Relaxed structures from a DFT study of an adlayer of CN on Rh(211)

They can include metastable forms and reference structures, such as a clean host or a free molecule. Learned potentials proposed many of the starting structures, and made any amorphous part.

A slab (C10N10Rh72), relaxed in rev-vdW-DF2 with the first 36 atoms held:
92
Lattice="10.4379 0 0 -2.0876 10.227 0 0 0 25" pbc="T T F"
Rh 9.394 0.852 6
Rh 7.307 2.557 6
Rh 5.219 4.261 6
Rh 3.131 5.966 6
Rh 1.044 7.67 6
Rh -1.044 9.375 6
Rh 3.479 0 6.778
Rh 1.392 1.704 6.778
Rh -0.696 3.409 6.778
Rh 7.654 5.114 6.778
Rh 5.567 6.818 6.778
Rh 3.479 8.523 6.778
Rh 5.915 0.852 7.556
Rh 3.827 2.557 7.556
Rh 1.74 4.261 7.556
Rh -0.348 5.966 7.556
Rh 8.002 7.67 7.556
Rh 5.915 9.375 7.556
Rh 0 0 8.334
Rh 8.35 1.704 8.334
Rh 6.263 3.409 8.334
Rh 4.175 5.114 8.334
Rh 2.088 6.818 8.334
Rh 0 8.523 8.334
Rh 2.436 0.852 9.112
Rh 0.348 2.557 9.112
Rh 8.698 4.261 9.112
Rh 6.611 5.966 9.112
Rh 4.523 7.67 9.112
Rh 2.436 9.375 9.112
Rh 6.959 0 9.89
Rh 4.871 1.704 9.89
Rh 2.783 3.409 9.89
Rh 0.696 5.114 9.89
Rh -1.392 6.818 9.89
Rh 6.959 8.523 9.89
Rh 9.39 0.852 10.597
Rh 7.307 2.553 10.597
Rh 5.22 4.262 10.6
Rh 3.128 5.965 10.597
Rh 1.044 7.666 10.597
Rh -1.043 9.376 10.6
Rh 3.48 0.002 11.437
Rh 1.394 1.705 11.437
Rh 9.735 3.4 11.444
Rh 7.655 5.116 11.437
Rh 5.569 6.819 11.437
Rh 3.472 8.514 11.444
Rh 5.899 0.82 12.201
Rh 3.814 2.539 12.2
Rh 1.711 4.239 12.201
Rh -0.364 5.933 12.201
Rh 7.988 7.653 12.2
Rh 5.886 9.353 12.201
Rh -0.002 0.005 12.952
Rh 8.367 1.725 12.961
Rh 6.268 3.408 12.952
Rh 4.173 5.118 12.952
Rh 2.104 6.838 12.961
Rh 0.005 8.521 12.952
Rh 2.443 0.862 13.847
Rh 6.619 5.976 13.847
Rh 0.353 2.562 13.996
Rh 8.703 4.268 13.996
Rh 4.528 7.675 13.996
Rh 2.439 9.38 13.996
C 9.545 1.05 14.495
C 7.47 2.744 14.495
C 5.387 4.467 14.464
C 3.281 6.162 14.495
C 1.206 7.856 14.495
C -0.876 9.58 14.464
Rh 7.023 0.079 14.658
Rh 4.926 1.802 14.689
Rh 2.868 3.482 14.69
Rh 0.76 5.192 14.659
Rh -1.338 6.915 14.689
Rh 7.042 8.595 14.689
N 4.795 3.741 15.347
N -1.47 8.854 15.347
N 8.93 0.314 15.353
N 6.872 1.994 15.353
N 2.667 5.427 15.354
N 0.609 7.107 15.354
C 1.148 2.603 15.789
C 8.586 5.053 15.79
C 5.321 7.716 15.789
C 2.319 10.167 15.788
N 4.322 0.398 16.88
N 1.613 2.612 16.881
N 8.501 5.509 16.882
N 5.785 7.724 16.882

A slab (C10N10Rh72), relaxed in rev-vdW-DF2 with the first 36 atoms held:
92
Lattice="10.4379 0 0 -2.0876 10.227 0 0 0 25" pbc="T T F"
Rh 9.394 0.852 6
Rh 7.307 2.557 6
Rh 5.219 4.261 6
Rh 3.131 5.966 6
Rh 1.044 7.67 6
Rh -1.044 9.375 6
Rh 3.479 0 6.778
Rh 1.392 1.704 6.778
Rh -0.696 3.409 6.778
Rh 7.654 5.114 6.778
Rh 5.567 6.818 6.778
Rh 3.479 8.523 6.778
Rh 5.915 0.852 7.556
Rh 3.827 2.557 7.556
Rh 1.74 4.261 7.556
Rh -0.348 5.966 7.556
Rh 8.002 7.67 7.556
Rh 5.915 9.375 7.556
Rh 0 0 8.334
Rh 8.35 1.704 8.334
Rh 6.263 3.409 8.334
Rh 4.175 5.114 8.334
Rh 2.088 6.818 8.334
Rh 0 8.523 8.334
Rh 2.436 0.852 9.112
Rh 0.348 2.557 9.112
Rh 8.698 4.261 9.112
Rh 6.611 5.966 9.112
Rh 4.523 7.67 9.112
Rh 2.436 9.375 9.112
Rh 6.959 0 9.89
Rh 4.871 1.704 9.89
Rh 2.783 3.409 9.89
Rh 0.696 5.114 9.89
Rh -1.392 6.818 9.89
Rh 6.959 8.523 9.89
Rh 9.402 0.852 10.598
Rh 7.305 2.55 10.61
Rh 5.209 4.251 10.611
Rh 3.123 5.969 10.613
Rh 1.041 7.678 10.603
Rh -1.046 9.367 10.589
Rh 3.481 0 11.428
Rh 1.395 1.708 11.435
Rh 9.737 3.411 11.433
Rh 7.649 5.103 11.448
Rh 5.558 6.808 11.437
Rh 3.476 8.521 11.444
Rh 5.914 0.81 12.216
Rh 3.825 2.548 12.181
Rh 1.704 4.261 12.209
Rh -0.37 5.964 12.217
Rh 8.002 7.671 12.178
Rh 5.912 9.347 12.214
Rh -0.023 8.573 12.935
Rh -2.04 10.201 12.926
Rh 8.367 1.684 12.978
Rh 6.265 3.394 12.971
Rh 4.158 5.116 12.978
Rh 2.062 6.853 12.987
Rh 2.503 0.926 13.753
Rh 0.362 2.51 13.909
Rh 6.589 5.938 13.941
Rh 8.696 4.225 13.973
Rh 4.494 7.669 13.964
Rh 2.373 9.401 13.994
C 9.618 0.932 14.459
C 7.467 2.705 14.495
C 5.358 4.434 14.489
C 3.249 6.169 14.489
Rh -1.363 6.885 14.521
C 1.07 7.934 14.509
Rh 7.033 8.544 14.527
Rh 7.075 0.049 14.741
Rh 4.972 1.806 14.724
Rh 0.751 5.234 14.723
Rh 2.838 3.51 14.761
N 9.074 0.181 15.346
N 6.912 1.975 15.403
N 4.759 3.719 15.385
N 2.66 5.444 15.383
N 0.457 7.221 15.379
C 1.612 1.91 15.455
C 9.533 4.199 15.75
C 7.228 6.604 15.669
C 4.613 8.32 15.816
C 2.222 10.222 15.762
N 1.519 1.504 16.576
N 7.778 7.027 16.651
N 4.266 0.537 16.819
N -0.436 4.216 16.84
N 4.647 8.603 16.964

A slab (C10N10Rh72), relaxed in rev-vdW-DF2 with the first 36 atoms held:
92
Lattice="10.4379 0 0 -2.0876 10.227 0 0 0 25" pbc="T T F"
Rh 9.394 0.852 6
Rh 7.307 2.557 6
Rh 5.219 4.261 6
Rh 3.131 5.966 6
Rh 1.044 7.67 6
Rh -1.044 9.375 6
Rh 3.479 0 6.778
Rh 1.392 1.704 6.778
Rh -0.696 3.409 6.778
Rh 7.654 5.114 6.778
Rh 5.567 6.818 6.778
Rh 3.479 8.523 6.778
Rh 5.915 0.852 7.556
Rh 3.827 2.557 7.556
Rh 1.74 4.261 7.556
Rh -0.348 5.966 7.556
Rh 8.002 7.67 7.556
Rh 5.915 9.375 7.556
Rh 0 0 8.334
Rh 8.35 1.704 8.334
Rh 6.263 3.409 8.334
Rh 4.175 5.114 8.334
Rh 2.088 6.818 8.334
Rh 0 8.523 8.334
Rh 2.436 0.852 9.112
Rh 0.348 2.557 9.112
Rh 8.698 4.261 9.112
Rh 6.611 5.966 9.112
Rh 4.523 7.67 9.112
Rh 2.436 9.375 9.112
Rh 6.959 0 9.89
Rh 4.871 1.704 9.89
Rh 2.783 3.409 9.89
Rh 0.696 5.114 9.89
Rh -1.392 6.818 9.89
Rh 6.959 8.523 9.89
Rh 9.396 0.854 10.591
Rh 7.307 2.554 10.599
Rh 5.214 4.26 10.599
Rh 3.133 5.968 10.59
Rh 1.043 7.666 10.599
Rh -1.047 9.375 10.599
Rh 3.479 0 11.434
Rh 1.394 1.699 11.447
Rh 9.736 3.41 11.448
Rh 7.654 5.113 11.434
Rh 5.564 6.816 11.435
Rh 3.478 8.52 11.435
Rh 5.896 0.82 12.204
Rh 3.807 2.537 12.199
Rh 1.722 4.239 12.195
Rh -0.363 5.943 12.199
Rh 7.974 7.646 12.204
Rh 5.896 9.352 12.194
Rh 4.184 5.133 12.948
Rh 2.104 6.831 12.948
Rh -0.001 0.011 12.954
Rh 8.36 1.706 12.954
Rh 6.263 3.408 12.954
Rh -0.002 8.523 12.954
Rh 2.424 0.869 13.942
Rh 8.716 4.254 13.942
Rh 0.361 2.574 13.955
Rh 6.606 5.977 13.956
Rh 4.544 7.696 13.952
Rh 2.446 9.373 13.956
C 9.573 1.072 14.502
C 7.467 2.727 14.458
C 5.356 4.464 14.459
C 3.31 6.185 14.494
C 1.214 7.845 14.459
C -0.91 9.566 14.458
Rh 7.028 0.08 14.709
Rh 4.936 1.803 14.695
Rh 2.841 3.482 14.691
Rh 0.755 5.185 14.691
Rh -1.309 6.902 14.695
Rh 7.022 8.607 14.708
N 6.868 2.006 15.345
N 4.756 3.721 15.33
N 2.705 5.445 15.344
N 0.606 7.109 15.33
N -1.498 8.835 15.345
N 8.971 0.334 15.359
C 3.827 0.16 15.552
C 7.739 5.49 15.553
C 0.801 3.112 15.8
C 4.968 8.235 15.807
N 3.492 0.369 16.68
N 8.012 5.203 16.681
N 0.938 3.278 16.967
N 5.081 8.389 16.978

A slab (C10N10Rh72), relaxed in rev-vdW-DF2 with the first 36 atoms held:
92
Lattice="10.4379 0 0 -2.0876 10.227 0 0 0 25" pbc="T T F"
Rh 9.394 0.852 6
Rh 7.307 2.557 6
Rh 5.219 4.261 6
Rh 3.131 5.966 6
Rh 1.044 7.67 6
Rh -1.044 9.375 6
Rh 3.479 0 6.778
Rh 1.392 1.704 6.778
Rh -0.696 3.409 6.778
Rh 7.654 5.114 6.778
Rh 5.567 6.818 6.778
Rh 3.479 8.523 6.778
Rh 5.915 0.852 7.556
Rh 3.827 2.557 7.556
Rh 1.74 4.261 7.556
Rh -0.348 5.966 7.556
Rh 8.002 7.67 7.556
Rh 5.915 9.375 7.556
Rh 0 0 8.334
Rh 8.35 1.704 8.334
Rh 6.263 3.409 8.334
Rh 4.175 5.114 8.334
Rh 2.088 6.818 8.334
Rh 0 8.523 8.334
Rh 2.436 0.852 9.112
Rh 0.348 2.557 9.112
Rh 8.698 4.261 9.112
Rh 6.611 5.966 9.112
Rh 4.523 7.67 9.112
Rh 2.436 9.375 9.112
Rh 6.959 0 9.89
Rh 4.871 1.704 9.89
Rh 2.783 3.409 9.89
Rh 0.696 5.114 9.89
Rh -1.392 6.818 9.89
Rh 6.959 8.523 9.89
Rh 9.391 0.852 10.597
Rh 7.307 2.553 10.598
Rh 5.22 4.262 10.6
Rh 3.128 5.965 10.598
Rh 1.044 7.667 10.597
Rh -1.043 9.376 10.6
Rh 3.48 0.003 11.437
Rh 1.394 1.705 11.437
Rh 9.735 3.401 11.444
Rh 7.655 5.116 11.437
Rh 5.569 6.819 11.437
Rh 3.473 8.514 11.444
Rh 5.9 0.82 12.2
Rh 3.814 2.541 12.199
Rh 1.712 4.24 12.2
Rh -0.363 5.934 12.2
Rh 7.989 7.654 12.199
Rh 5.887 9.354 12.2
Rh -0.001 0.006 12.951
Rh 8.368 1.726 12.961
Rh 6.269 3.409 12.951
Rh 4.174 5.12 12.951
Rh 2.105 6.84 12.961
Rh 0.006 8.523 12.951
Rh 2.443 0.862 13.847
Rh 6.619 5.976 13.847
Rh 0.353 2.562 13.996
Rh 8.703 4.268 13.996
Rh 4.528 7.676 13.996
Rh 2.44 9.381 13.996
C 9.544 1.049 14.495
C 7.469 2.743 14.495
C 5.386 4.465 14.463
C 3.281 6.162 14.495
C 1.207 7.857 14.495
C -0.877 9.579 14.463
Rh 7.023 0.079 14.656
Rh 4.926 1.803 14.687
Rh 2.869 3.483 14.687
Rh 0.76 5.192 14.656
Rh -1.337 6.916 14.687
Rh 7.044 8.596 14.687
N 4.794 3.741 15.347
N -1.469 8.854 15.347
N 8.929 0.314 15.353
N 6.872 1.993 15.353
N 2.666 5.428 15.353
N 0.609 7.107 15.353
C 1.154 2.597 15.787
C 8.578 5.058 15.787
C 5.328 7.711 15.787
C 2.316 10.171 15.787
N 4.319 0.408 16.877
N 1.625 2.606 16.876
N 8.493 5.521 16.877
N 5.8 7.72 16.876

A slab (C11N11Rh72), relaxed in rev-vdW-DF2 with the first 36 atoms held:
94
Lattice="10.4379 0 0 -2.0876 10.227 0 0 0 25" pbc="T T F"
Rh 9.394 0.852 6
Rh 7.307 2.557 6
Rh 5.219 4.261 6
Rh 3.131 5.966 6
Rh 1.044 7.67 6
Rh -1.044 9.375 6
Rh 3.479 0 6.778
Rh 1.392 1.704 6.778
Rh -0.696 3.409 6.778
Rh 7.654 5.114 6.778
Rh 5.567 6.818 6.778
Rh 3.479 8.523 6.778
Rh 5.915 0.852 7.556
Rh 3.827 2.557 7.556
Rh 1.74 4.261 7.556
Rh -0.348 5.966 7.556
Rh 8.002 7.67 7.556
Rh 5.915 9.375 7.556
Rh 0 0 8.334
Rh 8.35 1.704 8.334
Rh 6.263 3.409 8.334
Rh 4.175 5.114 8.334
Rh 2.088 6.818 8.334
Rh 0 8.523 8.334
Rh 2.436 0.852 9.112
Rh 0.348 2.557 9.112
Rh 8.698 4.261 9.112
Rh 6.611 5.966 9.112
Rh 4.523 7.67 9.112
Rh 2.436 9.375 9.112
Rh 6.959 0 9.89
Rh 4.871 1.704 9.89
Rh 2.783 3.409 9.89
Rh 0.696 5.114 9.89
Rh -1.392 6.818 9.89
Rh 6.959 8.523 9.89
Rh 9.393 0.856 10.597
Rh 7.31 2.557 10.597
Rh 5.221 4.263 10.601
Rh 3.128 5.964 10.602
Rh 1.043 7.667 10.602
Rh -1.042 9.377 10.601
Rh 3.481 0.001 11.431
Rh 1.39 1.71 11.443
Rh 7.66 5.113 11.443
Rh 5.568 6.82 11.431
Rh 3.478 8.521 11.436
Rh 9.74 3.406 11.451
Rh 5.899 0.824 12.197
Rh 3.815 2.537 12.194
Rh 1.716 4.239 12.207
Rh -0.365 5.938 12.207
Rh 7.986 7.654 12.194
Rh 5.89 9.354 12.198
Rh 10.434 0.009 12.952
Rh 8.364 1.721 12.97
Rh 6.272 3.407 12.952
Rh 4.171 5.123 12.952
Rh 2.098 6.83 12.964
Rh 0.011 8.52 12.952
Rh 2.453 0.853 13.894
Rh 6.609 5.983 13.894
Rh 4.539 7.689 13.968
Rh 2.451 9.394 13.968
Rh 0.356 2.555 14.059
Rh 8.695 4.269 14.059
C 5.37 4.453 14.445
C -0.886 9.561 14.445
C 9.528 1.015 14.482
C 7.44 2.72 14.482
C 3.308 6.178 14.485
C 1.216 7.886 14.485
Rh 7.016 0.07 14.693
Rh 4.932 1.789 14.698
Rh 2.885 3.517 14.722
Rh 0.811 5.255 14.737
Rh -1.306 6.939 14.722
Rh 7.03 8.6 14.698
N 4.804 3.726 15.349
N -1.485 8.862 15.35
N 8.929 0.307 15.371
N 6.865 1.992 15.371
N 2.727 5.443 15.377
N 0.612 7.17 15.377
C 1.727 1.898 15.553
C -0.442 3.72 15.62
C 7.777 5.481 15.554
C 5.191 7.916 15.807
C 2.544 10.078 15.807
N 1.834 1.766 16.737
N 7.627 5.557 16.737
N -0.324 3.865 16.803
N 4.619 0.211 16.936
N 5.55 7.976 16.935

A slab (C11N11Rh72), relaxed in rev-vdW-DF2 with the first 36 atoms held:
94
Lattice="10.4379 0 0 -2.0876 10.227 0 0 0 25" pbc="T T F"
Rh 9.394 0.852 6
Rh 7.307 2.557 6
Rh 5.219 4.261 6
Rh 3.131 5.966 6
Rh 1.044 7.67 6
Rh -1.044 9.375 6
Rh 3.479 0 6.778
Rh 1.392 1.704 6.778
Rh -0.696 3.409 6.778
Rh 7.654 5.114 6.778
Rh 5.567 6.818 6.778
Rh 3.479 8.523 6.778
Rh 5.915 0.852 7.556
Rh 3.827 2.557 7.556
Rh 1.74 4.261 7.556
Rh -0.348 5.966 7.556
Rh 8.002 7.67 7.556
Rh 5.915 9.375 7.556
Rh 0 0 8.334
Rh 8.35 1.704 8.334
Rh 6.263 3.409 8.334
Rh 4.175 5.114 8.334
Rh 2.088 6.818 8.334
Rh 0 8.523 8.334
Rh 2.436 0.852 9.112
Rh 0.348 2.557 9.112
Rh 8.698 4.261 9.112
Rh 6.611 5.966 9.112
Rh 4.523 7.67 9.112
Rh 2.436 9.375 9.112
Rh 6.959 0 9.89
Rh 4.871 1.704 9.89
Rh 2.783 3.409 9.89
Rh 0.696 5.114 9.89
Rh -1.392 6.818 9.89
Rh 6.959 8.523 9.89
Rh 9.394 0.852 10.598
Rh 7.308 2.558 10.594
Rh 5.219 4.261 10.598
Rh 3.132 5.968 10.6
Rh 1.042 7.668 10.605
Rh -1.041 9.376 10.6
Rh 3.477 0 11.436
Rh 1.391 1.708 11.435
Rh 9.74 3.411 11.445
Rh 7.657 5.112 11.445
Rh 5.571 6.818 11.435
Rh 3.48 8.521 11.436
Rh 5.895 0.828 12.197
Rh 3.81 2.526 12.204
Rh 1.728 4.243 12.197
Rh -0.366 5.943 12.205
Rh 7.987 7.655 12.197
Rh 5.888 9.352 12.204
Rh 0.009 0.001 12.95
Rh 4.175 5.123 12.95
Rh 8.347 1.706 12.956
Rh 6.264 3.406 12.956
Rh 2.1 6.832 12.962
Rh 0.011 8.538 12.962
Rh 0.355 2.56 13.911
Rh 6.612 5.974 13.911
Rh 2.453 9.397 13.947
Rh 2.441 0.875 13.985
Rh 8.702 4.266 14.036
Rh 4.544 7.68 13.984
C 9.552 1.027 14.46
C 7.448 2.73 14.468
C 5.358 4.451 14.46
C 3.299 6.169 14.484
C 1.22 7.886 14.481
C -0.878 9.579 14.484
Rh 7.022 0.079 14.72
Rh 4.937 1.782 14.719
Rh 2.854 3.508 14.7
Rh 0.79 5.223 14.723
Rh -1.303 6.932 14.723
Rh 7.042 8.611 14.7
N 8.949 0.331 15.358
N 6.865 2.015 15.363
N 4.797 3.721 15.359
N 2.707 5.435 15.366
N 0.618 7.149 15.356
N -1.479 8.853 15.366
C -0.356 3.605 15.562
C 7.779 5.484 15.561
C 2.391 1.625 15.796
C 5.287 7.783 15.796
C 2.87 9.91 15.81
N -0.35 3.555 16.756
N 7.728 5.484 16.755
N 2.339 2.073 16.893
N 5.734 7.822 16.894
N 2.991 10.062 16.979

A slab (C11N11Rh72), relaxed in rev-vdW-DF2 with the first 36 atoms held:
94
Lattice="10.4379 0 0 -2.0876 10.227 0 0 0 25" pbc="T T F"
Rh 9.394 0.852 6
Rh 7.307 2.557 6
Rh 5.219 4.261 6
Rh 3.131 5.966 6
Rh 1.044 7.67 6
Rh -1.044 9.375 6
Rh 3.479 0 6.778
Rh 1.392 1.704 6.778
Rh -0.696 3.409 6.778
Rh 7.654 5.114 6.778
Rh 5.567 6.818 6.778
Rh 3.479 8.523 6.778
Rh 5.915 0.852 7.556
Rh 3.827 2.557 7.556
Rh 1.74 4.261 7.556
Rh -0.348 5.966 7.556
Rh 8.002 7.67 7.556
Rh 5.915 9.375 7.556
Rh 0 0 8.334
Rh 8.35 1.704 8.334
Rh 6.263 3.409 8.334
Rh 4.175 5.114 8.334
Rh 2.088 6.818 8.334
Rh 0 8.523 8.334
Rh 2.436 0.852 9.112
Rh 0.348 2.557 9.112
Rh 8.698 4.261 9.112
Rh 6.611 5.966 9.112
Rh 4.523 7.67 9.112
Rh 2.436 9.375 9.112
Rh 6.959 0 9.89
Rh 4.871 1.704 9.89
Rh 2.783 3.409 9.89
Rh 0.696 5.114 9.89
Rh -1.392 6.818 9.89
Rh 6.959 8.523 9.89
Rh 9.395 0.851 10.6
Rh 7.309 2.555 10.595
Rh 5.217 4.263 10.595
Rh 3.13 5.966 10.6
Rh 1.046 7.671 10.603
Rh -1.043 9.377 10.603
Rh 3.479 -0.001 11.432
Rh 1.388 1.706 11.443
Rh 9.74 3.411 11.436
Rh 7.656 5.116 11.443
Rh 5.569 6.816 11.436
Rh 3.482 8.519 11.443
Rh 5.891 0.828 12.201
Rh 3.808 2.529 12.201
Rh 1.725 4.233 12.206
Rh -0.357 5.948 12.197
Rh 7.987 7.658 12.197
Rh 5.89 9.355 12.206
Rh 6.256 3.4 12.948
Rh 0.008 0.011 12.959
Rh 8.359 1.701 12.953
Rh 4.17 5.121 12.953
Rh 2.097 6.828 12.959
Rh 0.014 8.539 12.962
Rh 8.704 4.266 13.925
Rh 6.614 5.973 13.927
Rh 2.447 0.874 13.964
Rh 0.347 2.573 13.982
Rh 4.539 7.674 13.98
Rh 2.454 9.391 13.966
C 9.555 1.039 14.49
C 7.468 2.738 14.452
C 5.365 4.456 14.453
C 3.282 6.161 14.49
C 1.213 7.877 14.483
C -0.875 9.582 14.482
Rh 7.027 0.088 14.715
Rh 4.938 1.786 14.719
Rh 2.857 3.493 14.716
Rh 0.769 5.219 14.699
Rh -1.31 6.919 14.715
Rh 7.047 8.615 14.7
N 6.87 2.036 15.348
N 4.796 3.728 15.348
N 8.948 0.327 15.374
N 2.706 5.424 15.374
N 0.609 7.144 15.358
N -1.474 8.843 15.357
C 7.871 5.381 15.518
C 2.666 1.504 15.817
C 0.139 3.387 15.758
C 5.375 7.634 15.758
C 3.024 9.739 15.818
N 7.793 5.28 16.707
N 0.052 3.848 16.849
N 5.837 7.636 16.851
N 2.691 1.797 16.965
N 3.308 9.826 16.965

A slab (C12N12Rh72), relaxed in rev-vdW-DF2 with the first 36 atoms held:
96
Lattice="10.4379 0 0 -2.0876 10.227 0 0 0 25" pbc="T T F"
Rh 9.394 0.852 6
Rh 7.307 2.557 6
Rh 5.219 4.261 6
Rh 3.131 5.966 6
Rh 1.044 7.67 6
Rh -1.044 9.375 6
Rh 3.479 0 6.778
Rh 1.392 1.704 6.778
Rh -0.696 3.409 6.778
Rh 7.654 5.114 6.778
Rh 5.567 6.818 6.778
Rh 3.479 8.523 6.778
Rh 5.915 0.852 7.556
Rh 3.827 2.557 7.556
Rh 1.74 4.261 7.556
Rh -0.348 5.966 7.556
Rh 8.002 7.67 7.556
Rh 5.915 9.375 7.556
Rh 0 0 8.334
Rh 8.35 1.704 8.334
Rh 6.263 3.409 8.334
Rh 4.175 5.114 8.334
Rh 2.088 6.818 8.334
Rh 0 8.523 8.334
Rh 2.436 0.852 9.112
Rh 0.348 2.557 9.112
Rh 8.698 4.261 9.112
Rh 6.611 5.966 9.112
Rh 4.523 7.67 9.112
Rh 2.436 9.375 9.112
Rh 6.959 0 9.89
Rh 4.871 1.704 9.89
Rh 2.783 3.409 9.89
Rh 0.696 5.114 9.89
Rh -1.392 6.818 9.89
Rh 6.959 8.523 9.89
Rh 9.388 0.854 10.604
Rh 7.305 2.561 10.6
Rh 5.223 4.261 10.6
Rh 3.135 5.96 10.604
Rh 1.045 7.669 10.602
Rh -1.045 9.376 10.601
Rh 3.485 0.007 11.435
Rh 1.392 1.709 11.443
Rh -0.696 3.41 11.448
Rh 7.664 5.125 11.437
Rh 5.568 6.818 11.447
Rh 3.483 8.524 11.442
Rh 5.895 0.837 12.204
Rh 3.816 2.534 12.205
Rh 1.72 4.234 12.198
Rh -0.365 5.945 12.201
Rh 7.986 7.649 12.201
Rh 5.892 9.35 12.198
Rh 6.286 3.438 12.949
Rh 10.434 0.002 12.958
Rh 8.344 1.714 12.965
Rh 4.185 5.11 12.965
Rh 2.09 6.815 12.958
Rh 0.01 8.534 12.951
Rh 2.468 0.854 13.928
Rh 2.43 9.407 13.928
Rh 0.348 2.549 14.013
Rh 8.699 4.259 14.029
Rh 6.608 5.966 14.028
Rh 4.515 7.669 14.013
C 9.512 1.017 14.46
C 7.409 2.713 14.475
C 5.352 4.394 14.475
C 3.269 6.114 14.46
C 1.197 7.882 14.462
C -0.867 9.568 14.462
Rh 7.011 0.1 14.745
Rh 2.871 3.48 14.746
Rh 0.81 5.256 14.725
Rh -1.273 6.963 14.735
Rh 7.074 8.662 14.726
Rh 4.888 1.725 14.784
N 8.929 0.331 15.387
N 6.873 2.018 15.405
N 4.778 3.729 15.405
N 2.714 5.405 15.388
N 0.639 7.176 15.39
N -1.449 8.88 15.389
C 1.693 1.863 15.553
C -0.441 3.722 15.56
C 7.903 5.418 15.574
C 5.821 7.129 15.562
C 3.576 8.848 15.552
C 4.433 1.168 16.585
N 1.549 1.748 16.736
N -0.237 3.909 16.731
N 5.953 7.352 16.736
N 3.492 8.691 16.737
N 7.969 5.5 16.77
N 4.193 0.876 17.694

A slab (C12N12Rh72), relaxed in rev-vdW-DF2 with the first 36 atoms held:
96
Lattice="10.4379 0 0 -2.0876 10.227 0 0 0 25" pbc="T T F"
Rh 9.394 0.852 6
Rh 7.307 2.557 6
Rh 5.219 4.261 6
Rh 3.131 5.966 6
Rh 1.044 7.67 6
Rh -1.044 9.375 6
Rh 3.479 0 6.778
Rh 1.392 1.704 6.778
Rh -0.696 3.409 6.778
Rh 7.654 5.114 6.778
Rh 5.567 6.818 6.778
Rh 3.479 8.523 6.778
Rh 5.915 0.852 7.556
Rh 3.827 2.557 7.556
Rh 1.74 4.261 7.556
Rh -0.348 5.966 7.556
Rh 8.002 7.67 7.556
Rh 5.915 9.375 7.556
Rh 0 0 8.334
Rh 8.35 1.704 8.334
Rh 6.263 3.409 8.334
Rh 4.175 5.114 8.334
Rh 2.088 6.818 8.334
Rh 0 8.523 8.334
Rh 2.436 0.852 9.112
Rh 0.348 2.557 9.112
Rh 8.698 4.261 9.112
Rh 6.611 5.966 9.112
Rh 4.523 7.67 9.112
Rh 2.436 9.375 9.112
Rh 6.959 0 9.89
Rh 4.871 1.704 9.89
Rh 2.783 3.409 9.89
Rh 0.696 5.114 9.89
Rh -1.392 6.818 9.89
Rh 6.959 8.523 9.89
Rh 9.392 0.856 10.601
Rh 7.311 2.556 10.601
Rh 5.222 4.255 10.604
Rh 3.133 5.965 10.601
Rh 1.043 7.672 10.601
Rh -1.05 9.377 10.604
Rh 3.48 0.004 11.442
Rh 1.392 1.705 11.448
Rh -0.686 3.421 11.437
Rh 7.655 5.114 11.447
Rh 5.571 6.819 11.442
Rh 3.485 8.53 11.435
Rh 5.904 0.829 12.205
Rh 3.808 2.529 12.198
Rh 1.722 4.24 12.201
Rh -0.365 5.944 12.201
Rh 7.979 7.645 12.198
Rh 5.894 9.36 12.205
Rh 8.374 1.733 12.95
Rh 10.432 0.009 12.965
Rh 6.273 3.405 12.965
Rh 4.178 5.111 12.958
Rh 2.097 6.83 12.951
Rh -0.003 8.525 12.958
Rh 4.518 7.703 13.93
Rh 2.469 9.376 13.93
Rh 2.437 0.844 14.014
Rh 0.349 2.554 14.027
Rh 8.696 4.262 14.027
Rh 6.603 5.966 14.014
C 9.497 1.009 14.476
C 7.44 2.689 14.476
C 5.357 4.41 14.46
C 3.285 6.178 14.461
C 1.22 7.863 14.461
C -0.926 9.539 14.46
Rh 4.959 1.777 14.744
Rh 2.895 3.55 14.726
Rh 0.815 5.26 14.734
Rh -1.277 6.956 14.727
Rh 7.012 8.624 14.744
Rh 6.975 0.021 14.784
N 8.961 0.314 15.406
N 6.865 2.026 15.406
N 4.8 3.701 15.386
N 2.728 5.47 15.389
N 0.638 7.176 15.39
N -1.509 8.852 15.387
C 3.78 0.161 15.552
C 1.645 2.014 15.562
C -0.447 3.715 15.57
C 7.907 5.424 15.563
C 5.664 7.144 15.552
C 4.434 9.691 16.585
N 3.647 0.057 16.738
N 1.827 2.179 16.739
N 8.032 5.634 16.74
N 5.59 6.994 16.737
N -0.37 3.808 16.766
N 4.193 9.396 17.694
